Relaxed structures: R-3 NaBiO3(0001) on Fm-3m NaCl(100)

3 cells of NaBiO3(0001) on 5 of NaCl(100), with [1-210] along [001]; the film is strained by −0.5% and −4.2% in the plane and +1.9% along its normal. The learned potential PET-MAD placed the film on the substrate, for up to three pairs of terminations. DFT then relaxed up to 6 Å on each side of the interface, with the rest of the substrate held and the rest of the film rigid, and the same atoms of each slab alone.

The interface (24 Bi, 35 Cl, 59 Na and 72 O atoms), relaxed in r2SCAN+rVV10:
190
Lattice="3.9255 3.9255 0 -11.7764 7.8509 0 0 0 53.76" pbc="T T F"
Cl -1.96 1.96 7.345
Cl -5.885 5.886 7.345
Cl -1.96 5.886 7.345
Cl -9.811 9.811 7.345
Cl -5.885 9.811 7.345
Na -3.922 3.925 7.451
Na 0.003 3.925 7.451
Na -11.773 7.85 7.451
Na -7.848 7.85 7.451
Na -3.922 7.85 7.451
Na -1.952 1.968 10.158
Cl -3.923 3.925 10.19
Cl 0.002 3.925 10.19
Na -5.877 5.893 10.158
Na -1.952 5.893 10.158
Cl -11.774 7.85 10.19
Cl -7.848 7.85 10.19
Cl -3.923 7.85 10.19
Na -9.803 9.819 10.158
Na -5.877 9.819 10.158
Na 0 0 12.957
Cl -1.963 1.963 12.957
Cl 1.963 1.963 12.957
Na -3.925 3.925 12.957
Na 0 3.925 12.957
Cl -5.888 5.888 12.957
Cl -1.963 5.888 12.957
Na -7.851 7.851 12.957
Na -3.926 7.851 12.957
Cl -5.888 9.814 12.957
Cl 0 0 15.732
Na -1.963 1.963 15.732
Na 1.963 1.963 15.732
Cl -3.925 3.925 15.732
Cl 0 3.925 15.732
Na -5.888 5.888 15.732
Na -1.963 5.888 15.732
Cl -7.851 7.851 15.732
Cl -3.926 7.851 15.732
Na -5.888 9.814 15.732
Na 0 0 18.508
Cl -1.963 1.963 18.508
Cl 1.963 1.963 18.508
Na -3.925 3.925 18.508
Na 0 3.925 18.508
Cl -5.888 5.888 18.508
Cl -1.963 5.888 18.508
Na -7.851 7.851 18.508
Na -3.926 7.851 18.508
Cl -5.888 9.814 18.508
Cl -11.693 7.889 21.239
Na 1.994 2.063 21.269
Cl -3.999 3.852 21.306
Cl -0.028 3.896 21.323
Na -2.011 5.789 21.262
Na -5.906 5.87 21.327
Cl -3.925 7.814 21.331
Cl -7.795 7.932 21.259
Na -5.784 9.852 21.262
Na -1.985 1.929 21.354
Na -11.493 8.016 23.893
Cl -2.14 5.657 24.019
Na -7.662 8.146 23.955
Cl -5.665 9.974 24.043
Cl -1.981 1.801 24.149
Cl 2.124 2.147 24.061
Na -4.146 3.671 24.058
Cl -5.985 5.891 24.117
Na -3.944 7.748 24.219
Na -0.121 3.803 24.611
Na -7.919 6.273 26.347
Na 2.495 3.753 26.356
Na -2.716 5.119 26.539
O 0.444 4.149 27.104
O -3.555 8.178 27.126
O 0.056 1.274 27.191
O -2.222 3.078 27.204
O -4.775 5.43 27.2
O -1.227 6.577 27.15
O -6.577 7.848 27.222
O -9.884 6.76 27.277
O -8.746 9.667 27.274
Bi 0.337 5.872 28.282
Bi -4.95 7.163 28.293
Bi -10.099 8.507 28.335
Bi -0.568 2.836 28.461
Bi -5.835 4.134 28.479
Bi -7.099 9.423 28.538
O -1.946 1.684 29.563
O 1.061 2.238 29.599
O -4.189 3.492 29.599
O -0.781 4.594 29.554
O -6.055 5.882 29.586
O -3.277 6.899 29.559
O -5.454 8.726 29.617
O -8.476 8.309 29.666
O -7.276 11.173 29.651
Na 2.492 3.681 30.703
Na -2.76 4.969 30.692
Na -8.004 6.313 30.707
Na 0.282 5.902 31.476
Na -4.946 7.212 31.485
Na -10.18 8.53 31.502
O 0.832 3.941 32.544
O -4.402 5.249 32.544
O -9.636 6.558 32.544
O -0.402 1.032 32.555
O -2.26 3.495 32.556
O -1.711 6.266 32.555
O -6.945 7.574 32.555
O -3.568 8.729 32.556
O -8.803 10.038 32.556
Bi -0.586 2.82 33.575
Bi -5.82 4.129 33.575
Bi -7.129 9.363 33.575
Bi 2.432 3.72 33.937
Bi -2.802 5.028 33.937
Bi -8.036 6.337 33.937
O -1.679 1.583 34.956
O 1.013 2.599 34.968
O -4.221 3.908 34.968
O -1.128 4.353 34.956
O -6.362 5.662 34.956
O -2.988 6.817 34.956
O -8.222 8.125 34.956
O -5.53 9.142 34.968
O -7.67 10.896 34.956
Na 0.261 5.869 36.021
Na -4.973 7.178 36.021
Na -10.207 8.486 36.021
Na -0.597 2.851 36.797
Na -5.83 4.159 36.797
Na -7.139 9.393 36.797
O -0.041 0.888 37.853
O -2.583 3.213 37.864
O 0.793 4.367 37.864
O -4.441 5.676 37.864
O -1.349 6.122 37.853
O -9.675 6.984 37.864
O -6.583 7.43 37.853
O -3.892 8.447 37.864
O -9.126 9.755 37.864
Bi 2.467 3.693 38.884
Bi -2.767 5.001 38.884
Bi -8.001 6.309 38.884
Bi 0.251 5.901 39.245
Bi -4.983 7.209 39.245
Bi -10.217 8.518 39.245
O 1.374 2.455 40.265
O -3.86 3.764 40.265
O -1.168 4.78 40.276
O 1.925 5.225 40.264
O -6.402 6.088 40.276
O -3.308 6.534 40.264
O -8.542 7.842 40.264
O -5.169 8.998 40.265
O -7.711 11.322 40.276
Na -0.612 2.816 41.33
Na -5.846 4.125 41.33
Na -7.154 9.358 41.33
Na 2.433 3.739 42.113
Na -2.801 5.047 42.113
Na -8.035 6.356 42.113
O -0.078 1.298 43.199
O -2.293 3.087 43.198
O 0.448 4.131 43.2
O -4.786 5.439 43.2
O -1.387 6.532 43.199
O -10.02 6.748 43.2
O -6.621 7.84 43.199
O -3.601 8.321 43.198
O -8.835 9.63 43.198
Bi 0.255 5.884 44.315
Bi -4.979 7.193 44.315
Bi -10.213 8.501 44.315
Bi -0.653 2.862 44.495
Bi -5.886 4.171 44.495
Bi -7.195 9.405 44.495
O -2.018 1.749 45.604
O 0.975 2.214 45.599
O -4.258 3.523 45.599
O -0.839 4.596 45.606
O -6.073 5.904 45.606
O -3.326 6.983 45.604
O -8.56 8.291 45.604
O -5.567 8.757 45.599
O -7.381 11.138 45.606
Na 2.386 3.694 46.449
Na -2.848 5.003 46.449
Na -8.082 6.311 46.449

The strained slab of R-3 NaBiO3(0001) alone (24 Bi, 24 Na and 72 O atoms), relaxed in r2SCAN+rVV10:
120
Lattice="3.9255 3.9255 0 -11.7764 7.8509 0 0 0 33.6" pbc="T T F"
Na 2.535 3.723 6.773
Na -2.697 5.032 6.772
Na -7.932 6.341 6.772
O 0.029 1.275 7.601
O -2.217 3.046 7.598
O 0.524 4.129 7.595
O -4.708 5.438 7.596
O -1.28 6.51 7.601
O -9.944 6.745 7.596
O -6.513 7.818 7.601
O -3.524 8.282 7.599
O -8.759 9.588 7.598
Bi 0.343 5.861 8.707
Bi -4.89 7.171 8.708
Bi -10.125 8.478 8.708
Bi -0.563 2.838 8.885
Bi -5.796 4.148 8.885
Bi -7.106 9.381 8.885
O -1.937 1.709 10.001
O 1.074 2.194 10.003
O -4.159 3.502 10.003
O -0.76 4.585 10
O -5.992 5.894 10.001
O -3.245 6.945 10.002
O -8.48 8.251 10.002
O -5.468 8.737 10.004
O -7.302 11.128 10
Na 2.49 3.675 11.09
Na -2.743 4.984 11.09
Na -7.976 6.292 11.09
Na 0.303 5.907 11.883
Na -4.931 7.215 11.883
Na -10.165 8.523 11.883
O -0.384 1.034 12.945
O -2.242 3.497 12.945
O 0.85 3.942 12.934
O -4.384 5.251 12.934
O -1.693 6.268 12.945
O -9.618 6.559 12.934
O -6.926 7.576 12.945
O -3.55 8.731 12.945
O -8.784 10.039 12.945
Bi -0.568 2.822 13.965
Bi -5.802 4.13 13.965
Bi -7.111 9.364 13.965
Bi 2.45 3.721 14.326
Bi -2.784 5.03 14.326
Bi -8.018 6.338 14.326
O -1.661 1.585 15.346
O -1.109 4.355 15.345
O -6.343 5.663 15.345
O -2.97 6.819 15.346
O -8.204 8.127 15.346
O -7.652 10.897 15.345
O 1.031 2.601 15.357
O -4.203 3.909 15.357
O -5.511 9.143 15.357
Na 0.279 5.871 16.41
Na -4.955 7.179 16.41
Na -10.189 8.488 16.41
Na -0.578 2.852 17.187
Na -5.812 4.161 17.187
Na -7.121 9.395 17.187
O -0.022 0.889 18.242
O -1.331 6.123 18.242
O -6.565 7.432 18.242
O -2.565 3.214 18.254
O 0.811 4.369 18.254
O -4.423 5.678 18.254
O -9.656 6.986 18.254
O -3.873 8.448 18.254
O -9.107 9.757 18.254
Bi 2.485 3.694 19.274
Bi -2.749 5.003 19.274
Bi -7.983 6.311 19.274
Bi 0.269 5.902 19.635
Bi -4.965 7.211 19.635
Bi -10.199 8.519 19.635
O 1.392 2.457 20.654
O -3.842 3.765 20.654
O -1.15 4.781 20.666
O 1.944 5.227 20.654
O -6.384 6.09 20.666
O -3.29 6.535 20.654
O -8.524 7.844 20.654
O -5.15 8.999 20.654
O -7.692 11.324 20.666
Na -0.593 2.818 21.719
Na -5.827 4.126 21.719
Na -7.136 9.36 21.719
Na 2.451 3.74 22.503
Na -2.783 5.049 22.503
Na -8.017 6.357 22.503
O -0.06 1.299 23.588
O -2.275 3.089 23.587
O 0.466 4.133 23.59
O -4.768 5.441 23.59
O -1.369 6.533 23.588
O -10.001 6.75 23.59
O -6.602 7.842 23.588
O -3.583 8.323 23.587
O -8.817 9.632 23.587
Bi 0.273 5.886 24.705
Bi -4.961 7.194 24.705
Bi -10.195 8.503 24.705
Bi -0.634 2.864 24.885
Bi -5.868 4.172 24.885
Bi -7.177 9.406 24.885
O -1.999 1.75 25.994
O 0.994 2.216 25.989
O -4.24 3.524 25.989
O -0.821 4.597 25.995
O -6.055 5.906 25.995
O -3.308 6.984 25.994
O -8.542 8.293 25.994
O -5.549 8.758 25.989
O -7.363 11.14 25.995
Na 2.404 3.696 26.839
Na -2.83 5.004 26.839
Na -8.064 6.313 26.839
